Relaxed surfaces of MgCo2O4 (P4122)

Miller indices refer to the conventional cell with roughly a = 5.8 Å, c = 8.2 Å. A slab's termination, or an adsorbate's site, needn't be the most stable one. Unless it was free, the lattice is the bulk crystal's, which may come from another functional.

A (001) slab (32 Co, 16 Mg and 64 O atoms, net moment 2 μB), relaxed in r2SCAN:
112
Lattice="8.1801 0 0 -0.0095 8.1801 0 0 0 30.4664" pbc="T T F"
Co 2.697 7.392 7.825
O 1.039 3.237 8.03
O 4.982 7.332 7.984
O 4.965 2.746 8.124
O 2.926 5.244 8.102
O 0.881 6.939 8.061
O 6.967 0.938 8.232
Mg 3 3.101 8.167
Mg 7.03 7.106 8.175
O 3.182 1.006 8.252
Co 5.15 1.022 8.273
Co 0.949 5.059 8.254
O 7.305 5.108 8.357
Co 0.027 2.081 9.063
Co 4.208 6.021 9.187
O 1.154 1.01 10.128
O 4.966 0.995 10.114
Mg 5.17 3.036 10.147
O 0.906 5.119 10.134
Co 3.07 1.018 10.168
O 3.094 2.931 10.204
O 5.307 5.041 10.204
Co 7.2 5.079 10.204
O 7.14 6.988 10.235
Mg 0.983 7.162 10.173
O 3.045 7.278 10.228
O 7.197 3.175 10.307
Co 2.093 4.082 11.228
Co 6.17 8.179 11.232
O 3.067 0.905 12.073
O 7.173 4.982 12.127
Mg 1.042 1.07 12.187
O 7.185 1.183 12.198
O 5.26 3.091 12.219
Co 7.176 3.093 12.214
Mg 5.146 5.136 12.235
O 3.095 5.281 12.187
O 1.152 7.203 12.216
Co 3.063 7.189 12.185
O 0.887 3.095 12.335
O 4.959 7.175 12.311
Co 4.072 2.086 13.207
Co 8.167 6.182 13.223
O 7.261 3.095 14.118
O 3.162 7.193 14.088
Mg 7.11 1.059 14.234
O 0.972 1.188 14.247
Co 0.974 3.098 14.233
O 2.888 3.108 14.194
Mg 3.011 5.154 14.23
Co 5.055 7.19 14.218
O 6.968 7.196 14.196
O 5.067 0.902 14.335
O 0.975 4.99 14.349
O 5.051 5.276 14.263
Co 1.989 0.002 15.224
Co 6.074 4.086 15.24
O 0.979 3.188 16.139
O 5.064 7.28 16.122
Co 5.07 0.996 16.24
O 5.058 2.906 16.227
Mg 3.013 3.028 16.236
Co 0.973 5.085 16.248
O 0.961 6.998 16.209
Mg 7.095 7.114 16.239
O 6.983 0.983 16.273
O 2.885 5.076 16.27
O 3.172 0.996 16.353
O 7.255 5.082 16.367
Co 8.159 2.002 17.269
Co 4.074 6.09 17.252
O 4.978 0.991 18.139
O 1.175 1 18.25
O 0.873 5.088 18.151
O 5.248 5.071 18.25
Mg 1.05 7.138 18.237
Co 3.091 0.992 18.263
O 3.089 2.905 18.279
Mg 5.123 3.025 18.278
Co 7.16 5.081 18.275
O 7.187 6.988 18.284
O 7.15 3.184 18.394
O 3.08 7.289 18.353
Co 2.075 4.088 19.235
Co 6.167 8.178 19.245
O 3.093 0.916 20.171
O 7.134 4.997 20.196
O 3.064 5.271 20.25
Mg 1.069 1.047 20.329
O 7.186 1.159 20.267
O 0.868 3.109 20.345
O 5.231 3.075 20.336
Co 7.142 3.079 20.296
Mg 5.083 5.108 20.304
O 1.209 7.22 20.266
Co 3.101 7.184 20.274
O 4.994 7.162 20.349
Co 0.088 6.237 21.269
Co 4.107 2.01 21.406
O 3.217 7.144 22.13
Co 1.038 3.073 22.185
O 2.851 3.148 22.228
O 7.26 3.107 22.217
Co 5.041 7.207 22.224
Mg 7.088 1.001 22.297
Mg 2.949 5.16 22.301
O 5.12 0.855 22.422
O 0.87 1.343 22.351
O 5.016 5.314 22.413
O 7.003 7.046 22.391
O 0.877 4.952 22.506
Co 6.848 4.935 22.713

A (001) slab (32 Co, 16 Mg and 64 O atoms, net moment 1 μB), relaxed in r2SCAN with the first 44 atoms held:
112
Lattice="8.1801 0 0 -0.0095 8.1801 0 0 0 29.5754" pbc="T T F"
O 3.093 0.901 12.094
O 7.178 4.991 12.094
Mg 1.061 1.062 12.208
O 7.193 1.184 12.185
O 5.27 3.104 12.231
Co 7.181 3.095 12.208
Mg 5.146 5.152 12.208
O 3.098 5.274 12.185
O 1.175 7.194 12.231
Co 3.086 7.185 12.208
O 0.897 3.094 12.322
O 4.983 7.184 12.322
Co 4.089 2.09 13.219
Co -0.006 6.18 13.219
O 7.276 3.098 14.11
O 3.181 7.188 14.11
Mg 7.12 1.059 14.226
Co 0.987 3.099 14.226
O 2.9 3.106 14.199
Mg 3.025 5.149 14.226
Co 5.073 7.189 14.226
O 6.985 7.196 14.199
O 5.081 0.901 14.342
O 0.983 1.187 14.253
O 0.987 4.991 14.342
O 5.068 5.277 14.253
Co 6.085 4.089 15.233
Co 1.99 8.179 15.233
O 0.993 3.189 16.13
O 5.078 7.279 16.13
Co 5.084 0.996 16.244
O 5.072 2.906 16.221
Mg 3.024 3.028 16.244
Co 0.99 5.086 16.244
O 0.978 6.996 16.221
Mg 7.11 7.118 16.244
O 6.995 0.986 16.267
O 2.9 5.076 16.267
O 3.188 0.996 16.359
O 7.273 5.086 16.359
Co 8.177 2 17.256
Co 4.082 6.09 17.256
O 4.99 0.992 18.147
O 0.895 5.082 18.147
Co 6.849 3.275 7.696
Co 2.754 7.365 7.696
O 0.907 3.247 7.94
O 4.992 7.337 7.94
O 6.973 1.167 8.029
O 2.878 5.257 8.029
O 5.002 2.908 8.067
O 0.907 6.998 8.067
O 3.171 1.017 8.228
Co 5.068 1.027 8.217
Mg 2.953 3.139 8.155
Co 0.974 5.117 8.217
O 7.256 5.108 8.228
Mg 7.039 7.229 8.155
Co 0.1 1.993 9.212
Co 4.186 6.083 9.212
O 4.993 1.002 10.086
O 0.898 5.092 10.086
O 1.218 0.944 10.207
Co 3.097 0.999 10.18
O 3.072 2.931 10.165
Mg 5.112 3.045 10.184
O 5.303 5.034 10.207
Co 7.182 5.089 10.18
O 7.157 7.021 10.165
Mg 1.017 7.136 10.184
O 7.172 3.181 10.295
O 3.078 7.271 10.295
Co 6.17 0.011 11.215
Co 2.075 4.101 11.215
O 1.182 0.995 18.256
Co 3.096 0.991 18.266
O 3.104 2.902 18.286
Mg 5.139 3.034 18.281
O 5.272 5.087 18.25
Co 7.185 5.087 18.271
O 7.194 6.995 18.278
Mg 1.043 7.121 18.288
O 7.167 3.199 18.358
O 3.069 7.279 18.366
Co 6.233 0.033 19.226
Co 2.093 4.1 19.244
O 3.106 0.901 20.17
O 7.203 1.198 20.229
O 7.19 5.009 20.171
O 3.127 5.305 20.193
O 0.893 3.091 20.317
O 5.267 3.088 20.324
Co 7.168 3.092 20.269
O 1.18 7.166 20.313
Co 3.082 7.196 20.295
O 4.998 7.194 20.303
Mg 1.076 0.997 20.358
Mg 5.176 5.108 20.351
Co 4.094 2.072 21.399
Co 8.172 6.106 21.459
O 3.244 7.173 22.049
O 7.324 3.102 22.121
Co 5.113 7.241 22.122
Co 0.935 3.109 22.155
O 2.874 3.127 22.162
O 6.987 7.243 22.213
Mg 7.116 1.074 22.304
O 0.914 1.36 22.33
Mg 3.005 5.124 22.261
O 5.126 0.857 22.367
O 1.045 4.956 22.391
O 4.966 5.5 22.357

A (001) slab (32 Co, 16 Mg and 64 O atoms, net moment 1.2 μB), relaxed in r2SCAN with the first 44 atoms held:
112
Lattice="8.1801 0 0 -0.0095 8.1801 0 0 0 29.5754" pbc="T T F"
O 3.093 0.901 12.094
O 7.178 4.991 12.094
Mg 1.061 1.062 12.208
O 7.193 1.184 12.185
O 5.27 3.104 12.231
Co 7.181 3.095 12.208
Mg 5.146 5.152 12.208
O 3.098 5.274 12.185
O 1.175 7.194 12.231
Co 3.086 7.185 12.208
O 0.897 3.094 12.322
O 4.983 7.184 12.322
Co 4.089 2.09 13.219
Co -0.006 6.18 13.219
O 7.276 3.098 14.11
O 3.181 7.188 14.11
Mg 7.12 1.059 14.226
Co 0.987 3.099 14.226
O 2.9 3.106 14.199
Mg 3.025 5.149 14.226
Co 5.073 7.189 14.226
O 6.985 7.196 14.199
O 5.081 0.901 14.342
O 0.983 1.187 14.253
O 0.987 4.991 14.342
O 5.068 5.277 14.253
Co 6.085 4.089 15.233
Co 1.99 8.179 15.233
O 0.993 3.189 16.13
O 5.078 7.279 16.13
Co 5.084 0.996 16.244
O 5.072 2.906 16.221
Mg 3.024 3.028 16.244
Co 0.99 5.086 16.244
O 0.978 6.996 16.221
Mg 7.11 7.118 16.244
O 6.995 0.986 16.267
O 2.9 5.076 16.267
O 3.188 0.996 16.359
O 7.273 5.086 16.359
Co 8.177 2 17.256
Co 4.082 6.09 17.256
O 4.99 0.992 18.147
O 0.895 5.082 18.147
Co 6.813 3.323 7.818
Co 2.718 7.414 7.822
O 0.951 3.259 7.932
O 5.037 7.35 7.932
O 6.994 1.167 8.054
O 4.98 2.902 8.057
O 2.899 5.256 8.055
O 0.885 6.992 8.058
Co 5.082 1.036 8.222
Mg 2.971 3.158 8.165
Co 0.987 5.126 8.222
Mg 7.056 7.248 8.164
O 3.183 1.043 8.255
O 7.268 5.132 8.254
Co 0.173 1.991 9.156
Co 4.259 6.08 9.156
O 4.995 1.018 10.095
O 0.9 5.107 10.096
O 1.222 0.948 10.198
Co 3.105 1.01 10.191
O 3.073 2.935 10.172
Mg 5.107 3.037 10.205
O 7.167 3.181 10.239
O 5.308 5.038 10.198
Co 7.19 5.099 10.191
O 7.158 7.025 10.173
Mg 1.012 7.127 10.205
O 3.071 7.272 10.237
Co 6.161 0.008 11.229
Co 2.066 4.098 11.229
O 1.182 0.978 18.238
Co 3.095 0.988 18.267
O 3.109 2.9 18.274
Mg 5.135 3.033 18.283
O 7.156 3.196 18.349
O 5.269 5.087 18.255
Co 7.182 5.084 18.27
O 7.193 6.992 18.28
Mg 1.042 7.116 18.29
O 3.068 7.274 18.37
Co 6.226 0.025 19.23
Co 2.093 4.096 19.243
O 3.101 0.9 20.179
O 7.208 1.19 20.228
O 0.883 3.063 20.233
O 7.197 4.999 20.171
O 3.119 5.293 20.212
Mg 1.076 1.029 20.341
O 5.263 3.08 20.329
Co 7.187 3.088 20.268
O 1.175 7.175 20.332
Co 3.079 7.19 20.296
O 4.99 7.19 20.307
Mg 5.18 5.101 20.359
Co 4.103 2.086 21.4
Co -0.006 6.125 21.433
O 7.3 3.098 22.107
O 3.231 7.166 22.065
Co 5.083 7.239 22.13
Co 0.951 3.107 22.245
O 2.915 3.12 22.239
O 6.981 7.236 22.185
Mg 7.088 1.082 22.283
Mg 3.015 5.118 22.277
O 5.116 0.848 22.379
O 0.905 1.389 22.383
O 1.031 4.911 22.395
O 4.974 5.493 22.357

A (110) slab (32 Co, 16 Mg and 64 O atoms, net moment 8 μB), relaxed in r2SCAN:
112
Lattice="8.0732 0 0 0 8.1801 0 0 0 30.7705" pbc="T T F"
Co 1.587 4.879 7.933
O 0.021 0.953 8.041
O 1.933 6.881 7.974
O 4.051 4.927 8.092
Mg 1.97 1.054 8.187
O 3.951 1.362 8.188
O 5.952 3.185 8.199
O 6.003 6.77 8.233
Mg 7.959 7.181 8.229
O 2.151 3.112 8.304
Co 4.084 3.101 8.29
Co 5.945 5.014 8.278
O 7.878 5.099 8.357
Co 7.093 1.947 9.147
Co 3.149 6.277 9.198
O 2.006 1.169 10.22
Co 2.014 3.087 10.238
O 0.1 3.171 10.221
O 1.896 5.007 10.169
Mg 4.057 1.081 10.264
O 3.907 3.107 10.259
O 6.145 5.075 10.276
Co 8.02 5.075 10.256
O -0.001 6.996 10.251
Mg 6.048 7.127 10.287
O 6.08 1.002 10.391
O 4.031 7.223 10.436
Co 0.999 0.003 11.26
Co 5.029 4.081 11.379
O 2.017 3.108 12.144
O 8.064 5.075 12.161
O 4.148 0.912 12.331
Co 6.045 1.009 12.339
Mg 8.058 3.034 12.271
Mg 2.017 5.157 12.259
O 5.942 7.286 12.333
O 7.951 0.995 12.437
O 6.048 2.915 12.398
O 4.027 5.282 12.388
O 2.136 7.189 12.432
Co 4.046 7.196 12.359
Co 3.023 2.099 13.327
Co 7.058 6.094 13.337
O 6.161 0.997 14.235
O 3.917 7.199 14.24
O 1.898 0.908 14.328
Co 8.066 0.996 14.328
O 0.031 2.905 14.328
O 1.981 5.282 14.326
Co 2.013 7.191 14.33
O 0.11 7.284 14.327
Mg 6.056 3.032 14.417
Mg 4.023 5.156 14.408
O 3.999 3.109 14.527
O 6.072 5.083 14.529
Co 1.003 4.097 15.336
Co 5.04 0.007 15.434
O 8.035 0.995 16.243
O 2.036 7.201 16.241
Mg 2.019 1.072 16.354
O 4.067 1.199 16.442
Co 4.029 3.108 16.442
O 5.935 3.196 16.443
O 4.147 5.001 16.444
Co 6.049 5.093 16.441
O 6.018 7.002 16.445
Mg 8.06 7.129 16.363
O 2.125 3.107 16.535
O 7.953 5.085 16.531
Co 7.059 2.005 17.444
Co 3.022 6.191 17.433
O 3.914 3.109 18.333
O 6.172 5.095 18.339
O 2.011 1.189 18.372
Co 2.009 3.095 18.431
O 0.111 3.193 18.44
O 1.905 4.998 18.438
Co 0.01 5.089 18.412
O 8.064 7.002 18.383
Mg 4.022 1.07 18.499
Mg 6.053 7.128 18.512
O 6.054 0.997 18.626
O 4.027 7.209 18.609
Co 0.992 0.023 19.391
Co 5.035 4.101 19.51
O 8.067 5.061 20.334
O 2.044 3.102 20.38
O 4.137 0.933 20.549
Co 6.051 1.017 20.532
O 7.943 0.998 20.511
Mg 0.021 3.023 20.506
Mg 2.011 5.158 20.484
O 4.036 5.288 20.519
O 2.108 7.21 20.494
Co 3.983 7.209 20.514
O 6.043 2.936 20.55
O 5.933 7.277 20.602
Co 3.056 2.157 21.624
Co 7.186 6.007 21.573
O 3.841 7.186 22.413
Co 0.047 1.003 22.481
O 6.188 0.992 22.467
Mg 3.922 5.104 22.541
O 1.967 5.515 22.537
Co 1.909 7.27 22.493
O 1.916 0.919 22.572
O 7.988 2.742 22.582
Mg 6.007 3.051 22.583
O 4.057 3.151 22.729
O 0.015 7.358 22.678
O 5.969 5.404 22.797
Co 5.624 7.405 22.837

A (111) slab (48 Co, 24 Mg and 96 O atoms, net moment 4.7 μB), relaxed in r2SCAN:
168
Lattice="8.1801 0 0 0.0095 18.1003 0 0 0 25.2656" pbc="T T F"
O 7.567 10.213 7.349
O 2.726 10.464 7.414
O 3.289 1.247 7.525
O 6.798 1.511 7.501
O 1.51 5.838 7.564
O 4.932 5.94 7.61
O 5.603 14.817 7.552
O 0.837 14.904 7.607
Co 3.241 5.932 7.749
Co 0.961 10.553 7.691
Co 7.326 14.901 7.747
Co 5.031 1.465 7.792
Co 2.694 2.892 8.134
O 4.852 3.238 8.295
Co 7.776 0.195 8.373
O 7.184 7.625 8.435
Co 3.764 9.299 8.351
O 1.012 12.225 8.425
O 3.113 16.583 8.398
Mg 7.04 3.179 8.512
Mg 0.98 7.569 8.516
Mg 3.022 12.154 8.532
Mg 5.075 16.512 8.511
O 0.912 3.087 8.642
O 3.052 7.603 8.632
O 7.139 16.588 8.62
O 4.977 12.016 8.755
Co 6.125 6.329 8.923
Co 2.051 15.294 8.913
Mg 7.091 9.464 9.241
Mg 2.977 0.243 9.279
O 5.105 0.296 9.252
O 0.993 9.429 9.264
Mg 1.022 4.934 9.433
Mg 5.191 13.869 9.39
O 7.152 4.894 9.506
O 3.088 5.04 9.487
O 3.103 13.897 9.519
O 7.201 14.102 9.513
O 0.994 0.466 9.589
O 5.117 9.515 9.61
Co 0.037 12.561 9.9
Co 4.145 3.557 10.071
O 2.891 2.173 10.243
O 1.179 6.739 10.346
O 7.003 11.211 10.347
O 5.278 15.723 10.349
Co 0.94 2.205 10.358
O 7.228 2.322 10.384
Co 3.081 6.753 10.372
O 4.982 6.85 10.383
O 3.173 11.324 10.422
Co 5.078 11.254 10.369
Co 7.183 15.774 10.373
O 0.904 15.892 10.365
Co 6.093 0.804 10.809
Co 1.993 9.872 10.822
O 0.896 3.906 11.209
O 3.188 8.431 11.221
O 6.989 8.528 11.199
O 4.993 12.936 11.231
O 7.278 17.469 11.226
Co 1 17.59 11.239
O 2.912 17.566 11.194
O 5.32 4.006 11.338
Co 7.196 4.019 11.282
Co 5.091 8.551 11.25
O 1.19 13.011 11.293
Co 3.095 13.025 11.272
Co 8.167 7.218 11.674
Co 4.093 16.226 11.671
O 0.985 1.237 12.002
O 5.094 10.285 12.028
Mg 3.031 1.264 12.131
O 3.108 5.878 12.052
Mg 1.067 14.864 12.095
O 7.204 14.922 12.078
O 7.204 5.666 12.234
Mg 5.158 5.857 12.158
Mg 7.132 10.318 12.162
O 3.11 14.687 12.223
O 5.055 1.211 12.295
O 0.967 10.235 12.322
Co 2.054 4.462 12.635
Co 6.147 13.497 12.645
O 0.988 16.739 12.948
O 7.197 3.273 13.03
O 5.065 7.713 12.952
O 3.105 12.294 13.031
Mg 5.162 3.077 13.136
Mg 3.033 7.647 13.101
Mg 1.064 12.096 13.089
Mg 7.129 16.671 13.124
O 3.11 3.029 13.161
O 7.196 12.074 13.212
O 5.094 16.708 13.248
O 0.988 7.668 13.262
Co 8.174 1.725 13.572
Co 4.076 10.745 13.59
O 5.279 4.941 13.943
O 1.21 13.954 13.884
Co 5.078 0.361 14
O 6.986 0.386 14.039
O 3.175 0.467 14.028
Co 7.187 4.934 13.983
Co 0.997 9.407 14.025
O 7.277 9.515 14.047
Co 3.092 13.96 13.973
O 0.899 5.016 14.051
O 2.892 9.435 14.066
O 4.974 14.056 14.056
Co 6.067 8.108 14.441
Co 1.971 17.159 14.437
O 7.253 6.641 14.835
O 4.985 2.062 14.873
O 1.179 2.229 14.892
Co 3.08 2.17 14.863
Co 1.003 6.702 14.921
O 2.894 6.746 14.919
O 0.892 11.116 14.879
O 5.263 11.225 14.924
Co 7.169 11.198 14.893
O 3.137 15.667 14.868
Co 5.049 15.752 14.895
O 6.997 15.772 15.051
Co 4.135 5.366 15.328
Co 0.138 14.344 15.26
O 3.104 3.842 15.743
O 7.169 4.059 15.738
O 1.028 8.445 15.677
O 5.115 17.493 15.662
O 7.169 12.897 15.779
Mg 5.107 13.032 15.846
O 3.043 13.114 15.765
Mg 1.077 4.072 15.882
O 5.083 8.491 15.949
O 0.984 17.603 15.944
Mg 7.094 17.699 15.946
Mg 2.994 8.498 16.039
Co 6.14 2.647 16.332
Co 2.043 11.651 16.338
O 0.857 5.938 16.517
O 3.036 1.329 16.593
O 7.135 10.325 16.611
O 5.002 14.898 16.629
Mg 0.991 1.398 16.706
Mg 7.069 5.818 16.717
Mg 5.082 10.36 16.738
Mg 2.954 14.856 16.736
O 7.209 1.354 16.829
O 5.058 5.742 16.832
O 3.111 10.358 16.799
O 0.779 14.783 16.909
Co 3.793 17.752 16.938
Co 7.913 8.648 16.996
Co 6.759 15.202 17.143
Co 3.235 3.015 17.484
Co 7.322 11.994 17.505
O 4.921 3.02 17.639
Co 5.026 7.405 17.598
Co 0.951 16.556 17.6
O 1.514 3.09 17.687
O 0.831 12.024 17.653
O 5.598 12.096 17.701
O 2.73 16.553 17.84
O 6.81 7.498 17.863
O 3.465 7.831 17.946
O 7.392 16.771 17.901

A (112) slab (32 Co, 16 Mg and 64 O atoms, net moment 3.5 μB), relaxed in r2SCAN:
112
Lattice="8.1801 0 0 0.0095 11.4931 0 0 0 26.005" pbc="T T F"
O 5.045 10.902 7.212
O 5.344 7.782 7.293
O 0.701 7.986 7.303
Mg 3.133 10.668 7.319
Co 7.071 7.906 7.375
O 1.098 10.724 7.475
O 7.289 6.361 8.574
Co 4.123 7.797 8.599
O 2.9 9.216 8.627
Co 0.96 9.306 8.649
Co 6.031 10.822 8.627
O 2.863 0.65 8.672
O 2.992 3.617 8.687
O 3.098 6.282 8.687
Mg 1.174 6.6 8.689
O 7.236 9.317 8.696
Co 0.941 0.498 8.776
O 7.334 0.695 8.782
O 7.283 3.402 8.755
Co 3.877 2.108 8.985
Mg 1.051 3.493 8.975
Co 6.362 4.902 8.959
Co 3.094 5.004 10.035
O 1.189 5.087 10.046
O 1.044 10.642 10.025
O 0.899 1.913 10.079
O 5.266 2.034 10.12
Co 7.19 2.016 10.095
Mg 7.125 7.877 10.147
O 0.955 8.002 10.068
O 5.008 5.029 10.181
Mg 3.062 10.597 10.156
O 5.066 10.57 10.235
O 5.105 7.816 10.278
O 3.079 3.596 11.406
O 3.186 6.299 11.431
O 7.172 0.781 11.544
O 7.181 3.319 11.525
Co 5.082 6.394 11.539
O 6.988 6.397 11.532
Mg 5.151 0.569 11.591
Co 2.104 2.04 11.598
Mg 5.14 3.516 11.564
Co 8.18 4.961 11.562
Co 2.004 7.794 11.571
Co 5.086 9.215 11.582
Co 8.171 10.634 11.623
O 3.099 0.5 11.69
O 6.989 9.242 11.659
O 3.191 9.282 11.691
O 5.086 7.773 12.827
O 5.067 5.041 12.896
O 4.982 10.548 12.945
O 5.267 2.07 12.973
Co 7.18 2.064 12.961
Mg 3.023 4.949 12.955
O 1.178 10.619 13.037
Co 3.089 10.627 13.038
O 0.888 2.139 13.062
O 0.979 7.643 13.109
Mg 7.115 7.739 13.055
O 0.996 4.912 13.177
O 7.189 0.69 14.309
O 7.273 3.4 14.321
Mg 1.057 0.623 14.422
Co 4.071 2.047 14.38
O 2.893 3.447 14.361
Co 0.991 3.465 14.424
Co 6.09 4.896 14.434
Co 4.084 7.732 14.442
Mg 1.054 9.169 14.447
Co 6.201 10.644 14.405
O 3.081 0.413 14.454
Co 0.989 6.293 14.469
O 2.894 6.288 14.483
O 3.084 9.37 14.481
O 7.278 6.387 14.579
O 7.172 9.091 14.598
O 1.007 4.87 15.717
O 0.965 2.114 15.783
Mg 7.134 2.077 15.846
O 0.926 7.659 15.824
O 5.037 4.676 15.939
Mg 3.032 4.814 15.857
O 1.185 10.656 15.901
Co 3.108 10.68 15.903
O 4.991 10.776 15.923
O 5.114 2.028 15.984
O 5.278 7.602 15.96
Co 7.182 7.677 15.973
Mg 5.144 9.193 17.026
Co 7.986 10.567 17.04
Co 2.273 7.799 17.059
O 3.234 0.517 17.212
Co 5.036 0.686 17.234
O 6.953 0.533 17.337
Mg 5.268 6.09 17.301
O 7.19 6.389 17.31
O 7.088 9.064 17.32
O 3.197 9.302 17.252
Co 1.906 1.864 17.403
O 3.138 3.405 17.375
Co 5.05 3.369 17.364
O 6.973 3.449 17.379
Co 0.03 4.863 17.372
O 3.204 6.339 17.475
O 5.183 1.953 18.54
Co 2.993 4.787 18.566
Mg 7.208 2.002 18.694
O 4.78 4.685 18.66
O 1.253 4.876 18.665
O 0.935 1.733 18.821

A (100) slab (32 Co, 16 Mg and 64 O atoms, net moment 2 μB), relaxed in r2SCAN with the first 56 atoms held:
112
Lattice="8.0732 0 0 0 11.5751 0 0 0 24.611" pbc="T T F"
O 1.995 1.535 9.978
O 2.041 4.253 9.978
O 1.995 7.322 9.978
O 2.041 10.04 9.978
Mg 4.037 1.498 10.118
Mg 0 4.289 10.118
Mg 4.037 7.286 10.118
Mg 0 10.077 10.118
O 6.078 1.535 10.258
O 6.032 4.253 10.258
O 6.078 7.322 10.258
O 6.032 10.04 10.258
Co 1.007 1.416 11.53
Co 3.03 4.372 11.53
Co 1.007 7.203 11.53
Co 3.03 10.159 11.53
Mg 6.055 0 11.619
Co 6.055 2.894 11.601
Mg 6.055 5.788 11.619
Co 6.055 8.681 11.601
O 4.01 0.143 11.652
O 4.153 2.829 11.67
O 7.957 2.959 11.67
O 0.027 5.645 11.652
O 4.01 5.931 11.652
O 4.153 8.617 11.67
O 7.957 8.746 11.67
O 0.027 11.432 11.652
O 5.941 1.551 12.941
O 6.169 4.236 12.941
O 5.941 7.339 12.941
O 6.169 10.024 12.941
Co 4.037 1.492 13.008
Co 0 4.296 13.008
Co 4.037 7.279 13.008
Co 0 10.084 13.008
O 2.133 1.551 13.076
O 1.904 4.236 13.076
O 2.133 7.339 13.076
O 1.904 10.024 13.076
O 3.921 2.829 14.346
O 0.116 2.959 14.346
O 3.921 8.617 14.346
O 0.116 8.746 14.346
Mg 2.018 0 14.397
O 4.064 0.143 14.364
Co 2.018 2.894 14.415
O 8.046 5.645 14.364
Mg 2.018 5.788 14.397
O 4.064 5.931 14.364
Co 2.018 8.681 14.415
O 8.046 11.432 14.364
Co 7.066 1.416 14.486
Co 5.044 4.372 14.486
Co 7.066 7.203 14.486
Co 5.044 10.159 14.486
O 5.848 1.529 7.237
O 6.262 4.258 7.237
O 5.848 7.317 7.237
O 6.262 10.046 7.237
Co 4.14 1.474 7.337
O 2.359 1.568 7.289
O 1.677 4.22 7.289
Co 7.97 4.314 7.337
Co 4.14 7.261 7.337
O 2.359 7.355 7.289
O 1.677 10.008 7.289
Co 7.97 10.102 7.337
Mg 2.018 0 8.549
Mg 2.018 5.788 8.548
O 4.073 0.053 8.617
Co 6.999 1.44 8.641
O 0.121 2.866 8.644
Co 2.019 2.894 8.632
O 3.916 2.922 8.644
Co 5.111 4.347 8.641
O 8.037 5.735 8.618
O 4.073 5.84 8.618
Co 6.999 7.228 8.641
O 0.121 8.653 8.644
Co 2.018 8.681 8.632
O 3.915 8.71 8.644
Co 5.111 10.135 8.641
O 8.037 11.523 8.617
O 2.004 1.516 15.781
O 2.027 4.268 15.777
O 2.01 7.307 15.777
O 2.033 10.059 15.781
Mg 3.996 1.479 15.981
O 6.024 1.472 16.018
Mg 0.043 4.303 15.987
O 6.097 4.287 15.98
Mg 3.993 7.272 15.987
O 6.013 7.288 15.98
Mg 0.041 10.096 15.981
O 6.086 10.103 16.018
Co 0.779 1.421 17.11
Co 3.293 4.371 17.079
Co 0.744 7.204 17.079
Co 3.258 10.155 17.11
Mg 6.055 5.788 17.222
Mg 6.055 0 17.291
Co 6.074 2.859 17.253
Co 6.035 8.716 17.253
O 4.263 2.921 17.426
O 7.846 8.654 17.426
O 4.104 0.062 17.498
O 7.877 2.861 17.47
O 7.986 5.715 17.491
O 4.124 5.86 17.491
O 4.233 8.714 17.47
O 8.006 11.514 17.498
